Relaxed point defects in Y4CuZn3 (Im-3m)

Each is one defect in a periodic cell, named by the atoms that it adds and removes. Nearby atoms may have rearranged, and its site needn't be the most stable one. Unless it was free, the lattice is the bulk crystal's, which may come from another functional.

One Y vacancy (Cu6Y23Zn18), relaxed in r2SCAN:
47
Lattice="-7.0797 0 7.0797 3.5399 -10.6196 3.5399 14.1594 -21.2391 14.1594" pbc="T T T"
Y 1.784 -5.215 1.784
Zn 3.499 -6.968 3.499
Zn 0.029 -3.454 3.519
Y 5.27 -12.15 5.27
Y 2.018 -8.878 5.29
Y -1.77 -5.291 5.31
Y 1.73 -5.318 5.302
Cu 7.08 -14.159 7.08
Zn 7.12 -10.731 7.12
Zn -0.007 -10.548 7.073
Cu 0.038 -7.127 7.118
Zn -3.561 -3.454 7.108
Zn 3.495 -10.702 7.179
Y 1.758 -12.43 8.838
Y 1.77 -8.85 8.85
Y -1.778 -5.318 8.809
Y 8.889 -16.169 8.889
Y 5.318 -12.381 8.89
Y -1.79 -8.878 9.098
Zn 3.54 -14.159 10.62
Zn 7.101 -14.245 10.591
Zn 0.099 -10.702 10.575
Cu 3.502 -10.572 10.582
Zn 6.981 -17.617 10.664
Cu 10.807 -17.513 10.807
Y 8.87 -19.441 12.141
Y 12.376 -23.104 12.376
Y 12.39 -19.469 12.39
Y 5.321 -15.889 12.401
Y 1.81 -12.381 12.397
Cu 13.972 -21.426 13.972
Zn 3.584 -17.617 14.061
Zn 14.159 -24.779 14.159
Zn 10.648 -21.171 14.155
Zn 7.086 -17.771 14.166
Zn 3.511 -14.245 14.18
Y 8.85 -23.027 15.929
Y 12.331 -23.014 15.919
Y 8.85 -19.469 15.929
Y 5.061 -19.441 15.95
Y 12.4 -26.544 15.988
Zn 14.164 -28.387 17.67
Cu 10.62 -24.779 17.699
Zn 7.075 -21.171 17.728
Y 8.839 -23.014 19.41
Y 8.908 -26.544 19.479
Zn 10.591 -28.387 21.244

One Cu vacancy (Cu5Y24Zn18), relaxed in r2SCAN:
47
Lattice="-7.0797 0 7.0797 3.5399 -10.6196 3.5399 14.1594 -21.2391 14.1594" pbc="T T T"
Y 1.77 -5.31 1.77
Zn 3.54 -7.063 3.54
Zn 0 -3.536 3.537
Zn -3.54 0 3.54
Y 5.322 -12.401 5.322
Y 1.761 -8.841 5.319
Y 5.322 -8.838 5.322
Y -1.77 -5.31 5.31
Y 1.766 -5.311 5.313
Cu 7.08 -14.173 7.08
Zn 3.541 -10.62 7.085
Zn 7.08 -10.62 7.08
Cu 0 -7.087 7.08
Zn -3.543 -3.536 7.08
Y 8.85 -15.929 8.85
Y -1.761 -8.841 8.841
Y -1.766 -5.311 8.846
Y 1.774 -12.393 8.853
Y 5.308 -12.394 8.852
Y 1.774 -8.847 8.853
Zn 7.08 -17.703 10.617
Cu 10.62 -17.686 10.62
Zn 3.54 -14.157 10.62
Zn 7.083 -14.155 10.62
Zn 0.006 -10.62 10.621
Cu 3.54 -10.62 10.62
Y 12.378 -23.02 12.378
Y 8.847 -19.465 12.392
Y 12.378 -19.458 12.378
Y 5.31 -15.929 12.39
Y 1.772 -12.394 12.387
Zn 14.159 -24.796 14.159
Zn 10.614 -21.239 14.158
Zn 3.537 -17.703 14.159
Zn 7.08 -17.702 14.159
Zn 3.54 -14.155 14.162
Y 12.386 -26.548 15.933
Y 8.846 -23.012 15.926
Y 12.38 -23.018 15.938
Y 5.312 -19.465 15.927
Y 8.846 -19.466 15.926
Zn 14.162 -28.323 17.699
Cu 10.62 -24.772 17.699
Zn 7.079 -21.239 17.694
Y 8.853 -26.548 19.466
Y 8.859 -23.018 19.46
Zn 10.62 -28.323 21.242

One Zn vacancy (Cu6Y24Zn17), relaxed in r2SCAN:
47
Lattice="-7.0797 0 7.0797 3.5399 -10.6196 3.5399 14.1594 -21.2391 14.1594" pbc="T T T"
Y 1.766 -5.302 1.771
Cu 3.536 -10.612 3.549
Zn 0 -3.523 3.54
Y 1.777 -8.84 5.322
Y 5.298 -8.836 5.328
Y -1.766 -5.302 5.309
Cu 7.076 -14.167 7.089
Zn 0.006 -10.615 7.078
Zn 3.54 -10.647 7.08
Cu -0.067 -7.08 7.077
Zn -3.54 -3.547 7.08
Y 5.31 -12.39 8.85
Y -1.768 -8.853 8.847
Y 1.781 -8.836 8.832
Y 5.317 -15.939 8.862
Y 8.838 -15.943 8.867
Y 1.758 -12.384 8.863
Zn 10.613 -21.235 10.622
Zn 3.546 -14.164 10.618
Zn 7.08 -14.132 10.62
Zn 0 -10.604 10.62
Zn -3.54 -7.08 10.598
Y 8.842 -19.46 12.377
Y 12.386 -19.477 12.391
Y 1.772 -15.926 12.386
Y 5.321 -15.943 12.372
Y 8.842 -15.939 12.377
Y -1.758 -12.384 12.377
Y 1.77 -12.39 12.39
Zn 14.153 -24.783 14.161
Zn 10.62 -21.256 14.159
Cu 7.083 -21.232 14.15
Zn 3.54 -17.699 14.159
Zn 7.079 -17.699 14.181
Zn 3.54 -14.175 14.159
Y 8.838 -23.015 15.942
Y 12.39 -23.009 15.929
Y 5.308 -19.473 15.932
Y 8.853 -19.477 15.928
Zn 14.159 -28.319 17.699
Cu 10.623 -24.786 17.69
Zn 7.08 -21.232 17.699
Cu 3.607 -17.699 17.702
Y 8.848 -26.545 19.472
Y 5.322 -23.015 19.456
Y 8.85 -23.009 19.469
Zn 10.62 -28.319 21.239
